Relaxed surfaces of MnCo2N3 (R3m)

Miller indices refer to the conventional cell with roughly a = 3.0 Å, c = 22.0 Å. A slab's termination, or an adsorbate's site, needn't be the most stable one. Unless it was free, the lattice is the bulk crystal's, which may come from another functional.

A (10-14) slab (8 Co, 4 Mn and 12 N atoms, net moment 12.7 μB), relaxed in RPBE with the first 12 atoms held:
24
Lattice="3.0001 0 0 0 8.2311 0 0 0 22.3635" pbc="T T F"
Co 1.5 2.058 9.497
Co 0 7.771 9.71
N 0 3.29 9.88
Mn 1.5 4.83 10.12
N 1.5 0.382 10.274
N 0 6.048 10.51
Co 0 3.151 11.854
Co 1.5 0.633 12.067
N 1.5 4.384 12.237
Mn 0 5.924 12.477
N 0 1.476 12.631
N 1.5 7.141 12.867
Co 0 1.1 7.436
Co 1.5 6.668 7.48
N 1.5 2.181 7.558
N 0 7.539 7.843
Mn 0 3.678 7.945
N 1.5 4.948 8.124
Co 1.5 4.237 14.212
Co 0 1.749 14.471
N 0 5.467 14.488
Mn 1.5 7.115 14.753
N 1.5 2.61 14.968
N 0 8.183 15.121

A (10-14) slab (8 Co, 4 Mn and 12 N atoms, net moment 12.7 μB), relaxed in RPBE with the first 12 atoms held:
24
Lattice="3.0001 0 0 0 8.2311 0 0 0 22.3635" pbc="T T F"
Co 0 1.1 6.186
Co 1.5 6.668 6.23
N 1.5 2.181 6.308
N 0 7.539 6.593
Mn 0 3.678 6.695
N 1.5 4.948 6.874
Co 1.5 2.058 8.247
Co 0 7.771 8.46
N 0 3.29 8.63
Mn 1.5 4.83 8.87
N 1.5 0.382 9.024
N 0 6.048 9.26
Co 0 3.137 10.606
Co 1.5 0.671 10.82
N 1.5 4.376 11.007
Mn 0 5.897 11.228
N 0 1.494 11.47
N 1.5 7.154 11.553
Co 1.5 4.253 12.986
N 0 5.486 13.238
Co 0 1.77 13.29
Mn 1.5 7.126 13.456
N 1.5 2.636 13.774
N 0 8.185 13.864

A (10-14) slab (8 Co, 4 Mn and 12 N atoms, net moment 12 μB), relaxed in RPBE with the first 12 atoms held:
24
Lattice="3.0001 0 0 0 8.2311 0 0 0 22.3635" pbc="T T F"
N 0 8.183 5.992
N 1.5 2.61 6.145
Mn 1.5 7.115 6.361
Co 0 1.749 6.643
N 0 5.467 6.626
Co 1.5 4.237 6.901
N 1.5 7.141 8.247
N 0 1.476 8.482
Mn 0 5.924 8.637
N 1.5 4.384 8.877
Co 1.5 0.633 9.046
Co 0 3.151 9.26
N 0 6.072 10.616
N 1.5 0.296 10.85
Mn 1.5 4.895 10.966
N 0 3.186 11.195
Co 1.5 1.975 11.604
Co 0 7.724 11.568
N 1.5 4.914 12.922
Mn 0 3.673 13.087
N 1.5 2.204 13.538
N 0 7.58 13.454
Co 1.5 6.633 13.59
Co 0 1.158 13.721

A (10-14) slab with H added as an adsorbate (16 Co, 1 H, 8 Mn and 24 N atoms, net moment 25.8 μB), relaxed in RPBE with the first 24 atoms held:
49
Lattice="6.0003 0 0 0 8.2311 0 0 0 22.3635" pbc="T T F"
Co 0 1.1 6.186
Co 3 1.1 6.186
Co 1.5 6.668 6.23
Co 4.5 6.668 6.23
N 1.5 2.181 6.308
N 4.5 2.181 6.308
N 0 7.539 6.593
N 3 7.539 6.593
Mn 0 3.678 6.695
Mn 3 3.678 6.695
N 1.5 4.948 6.874
N 4.5 4.948 6.874
Co 1.5 2.058 8.247
Co 4.5 2.058 8.247
Co 0 7.771 8.46
Co 3 7.771 8.46
N 0 3.29 8.63
N 3 3.29 8.63
Mn 1.5 4.83 8.87
Mn 4.5 4.83 8.87
N 1.5 0.382 9.024
N 4.5 0.382 9.024
N 0 6.048 9.26
N 3 6.048 9.26
Co 0 3.136 10.606
Co 3 3.133 10.598
Co 1.503 0.672 10.823
Co 4.498 0.672 10.823
N 1.506 4.376 10.993
N 4.494 4.376 10.993
Mn 0 5.91 11.223
Mn 3 5.887 11.2
N 0 1.494 11.473
N 3 1.502 11.482
N 1.5 7.155 11.543
N 4.501 7.155 11.543
Co 1.48 4.253 12.979
Co 4.521 4.253 12.979
N 3 5.534 13.249
Co 3 1.773 13.305
Co 0 1.858 13.272
N 0 5.489 13.251
Mn 1.58 7.041 13.442
Mn 4.42 7.041 13.442
N 1.506 2.654 13.795
N 4.494 2.654 13.795
N 3 8.18 13.869
N 0 8.209 13.961
H 0 0.085 14.989

A (10-14) slab (16 Co, 8 Mn and 24 N atoms, net moment 25.3 μB), relaxed in RPBE with the first 24 atoms held:
48
Lattice="6.0003 0 0 0 8.2311 0 0 0 22.3635" pbc="T T F"
Co 0 1.1 6.186
Co 3 1.1 6.186
Co 1.5 6.668 6.23
Co 4.5 6.668 6.23
N 1.5 2.181 6.308
N 4.5 2.181 6.308
N 0 7.539 6.593
N 3 7.539 6.593
Mn 0 3.678 6.695
Mn 3 3.678 6.695
N 1.5 4.948 6.874
N 4.5 4.948 6.874
Co 1.5 2.058 8.247
Co 4.5 2.058 8.247
Co 0 7.771 8.46
Co 3 7.771 8.46
N 0 3.29 8.63
N 3 3.29 8.63
Mn 1.5 4.83 8.87
Mn 4.5 4.83 8.87
N 1.5 0.382 9.024
N 4.5 0.382 9.024
N 0 6.048 9.26
N 3 6.048 9.26
Co 0 3.14 10.605
Co 3 3.138 10.607
Co 1.5 0.671 10.819
Co 4.501 0.671 10.819
N 1.501 4.376 11.007
N 4.499 4.376 11.007
Mn 0 5.901 11.228
Mn 3 5.897 11.228
N 0 1.498 11.471
N 3 1.496 11.469
N 1.501 7.155 11.552
N 4.499 7.155 11.552
Co 1.5 4.259 12.987
Co 4.5 4.259 12.987
N 0 5.488 13.242
N 3 5.492 13.24
Co 0 1.774 13.29
Co 3 1.773 13.289
Mn 1.5 7.129 13.456
Mn 4.5 7.129 13.456
N 1.5 2.641 13.773
N 4.501 2.641 13.773
N 0 8.191 13.862
N 3 8.188 13.862

A (10-14) slab with OH added as an adsorbate (16 Co, 1 H, 8 Mn, 24 N and 1 O atoms, net moment 26.5 μB), relaxed in RPBE with the first 24 atoms held:
50
Lattice="6.0003 0 0 0 8.2311 0 0 0 22.3635" pbc="T T F"
N 0 8.183 5.992
N 3 8.183 5.992
N 1.5 2.61 6.145
N 4.5 2.61 6.145
Mn 1.5 7.115 6.361
Mn 4.5 7.115 6.361
Co 0 1.749 6.643
Co 3 1.749 6.643
N 0 5.467 6.626
N 3 5.467 6.626
Co 1.5 4.237 6.901
Co 4.5 4.237 6.901
N 1.5 7.141 8.247
N 4.5 7.141 8.247
N 0 1.476 8.482
N 3 1.476 8.482
Mn 0 5.924 8.637
Mn 3 5.924 8.637
N 1.5 4.384 8.877
N 4.5 4.384 8.877
Co 1.5 0.633 9.046
Co 4.5 0.633 9.046
Co 0 3.151 9.26
Co 3 3.151 9.26
N 3 6.039 10.622
N 0 6.097 10.628
N 1.608 0.346 10.858
N 4.393 0.346 10.858
Mn 1.485 4.903 11.024
Mn 4.516 4.903 11.024
N 3 3.113 11.188
N 0 3.359 11.191
Co 0 7.846 11.346
Co 1.369 2.045 11.515
Co 4.631 2.045 11.515
Co 3 7.658 11.551
N 1.525 4.912 12.995
N 4.476 4.912 12.995
Mn 3 3.568 13.103
N 0 7.563 13.14
Mn 0 3.663 13.23
N 3 7.392 13.416
N 1.522 2.1 13.472
N 4.478 2.1 13.472
Co 0 1.065 13.644
Co 3 1.003 13.709
Co 1.416 6.613 13.808
Co 4.584 6.613 13.808
O 0 5.882 15.117
H 0 6.423 15.924

A (10-14) slab with OH added as an adsorbate (16 Co, 1 H, 8 Mn, 24 N and 1 O atoms, net moment 24.6 μB), relaxed in RPBE with the first 24 atoms held:
50
Lattice="6.0003 0 0 0 8.2311 0 0 0 22.3635" pbc="T T F"
N 0 8.183 5.992
N 3 8.183 5.992
N 1.5 2.61 6.145
N 4.5 2.61 6.145
Mn 1.5 7.115 6.361
Mn 4.5 7.115 6.361
Co 0 1.749 6.643
Co 3 1.749 6.643
N 0 5.467 6.626
N 3 5.467 6.626
Co 1.5 4.237 6.901
Co 4.5 4.237 6.901
N 1.5 7.141 8.247
N 4.5 7.141 8.247
N 0 1.476 8.482
N 3 1.476 8.482
Mn 0 5.924 8.637
Mn 3 5.924 8.637
N 1.5 4.384 8.877
N 4.5 4.384 8.877
Co 1.5 0.633 9.046
Co 4.5 0.633 9.046
Co 0 3.151 9.26
Co 3 3.151 9.26
N 3.017 6.054 10.628
N 5.994 6.087 10.626
N 1.575 0.327 10.85
N 4.416 0.277 10.851
Mn 4.517 4.864 10.997
Mn 1.505 4.951 10.998
N 2.999 3.086 11.184
N 5.98 3.271 11.193
Co 5.999 7.798 11.449
Co 1.418 2.007 11.552
Co 4.567 1.972 11.556
Co 2.978 7.661 11.617
N 4.487 4.856 12.946
N 1.538 4.952 12.935
Mn 3.005 3.578 13.093
Mn 0.038 3.695 13.109
N 5.866 7.675 13.279
N 4.384 1.951 13.474
N 3.02 7.441 13.517
Co 0.046 1.172 13.632
N 1.464 2.319 13.582
Co 2.78 1.038 13.663
Co 1.371 6.702 13.663
Co 4.566 6.519 13.833
O 0.066 5.896 15.113
H 0.081 6.485 15.888

A (10-14) slab (16 Co, 8 Mn and 24 N atoms, net moment 24.3 μB), relaxed in RPBE with the first 24 atoms held:
48
Lattice="6.0003 0 0 0 8.2311 0 0 0 22.3635" pbc="T T F"
N 0 8.183 5.992
N 3 8.183 5.992
N 1.5 2.61 6.145
N 4.5 2.61 6.145
Mn 1.5 7.115 6.361
Mn 4.5 7.115 6.361
Co 0 1.749 6.643
Co 3 1.749 6.643
N 0 5.467 6.626
N 3 5.467 6.626
Co 1.5 4.237 6.901
Co 4.5 4.237 6.901
N 1.5 7.141 8.247
N 4.5 7.141 8.247
N 0 1.476 8.482
N 3 1.476 8.482
Mn 0 5.924 8.637
Mn 3 5.924 8.637
N 1.5 4.384 8.877
N 4.5 4.384 8.877
Co 1.5 0.633 9.046
Co 4.5 0.633 9.046
Co 0 3.151 9.26
Co 3 3.151 9.26
N 0.006 6.1 10.621
N 3.018 6.056 10.6
N 1.522 0.288 10.858
N 4.445 0.276 10.852
Mn 1.517 4.932 10.963
Mn 4.515 4.894 10.983
N 2.972 2.991 11.179
N 5.962 3.273 11.214
Co 4.573 1.949 11.568
Co 1.354 1.981 11.55
Co 2.994 7.637 11.591
Co 5.974 7.748 11.554
N 1.614 4.968 12.928
Mn 0.153 3.826 13.039
N 4.447 4.689 13.031
Mn 3.018 3.402 13.08
Co 4.612 6.469 13.33
N 4.179 1.782 13.477
Co 1.368 6.737 13.458
N 3.071 7.397 13.495
N 5.84 7.712 13.549
Co 2.581 0.921 13.635
N 1.366 2.349 13.617
Co 5.936 1.247 13.663
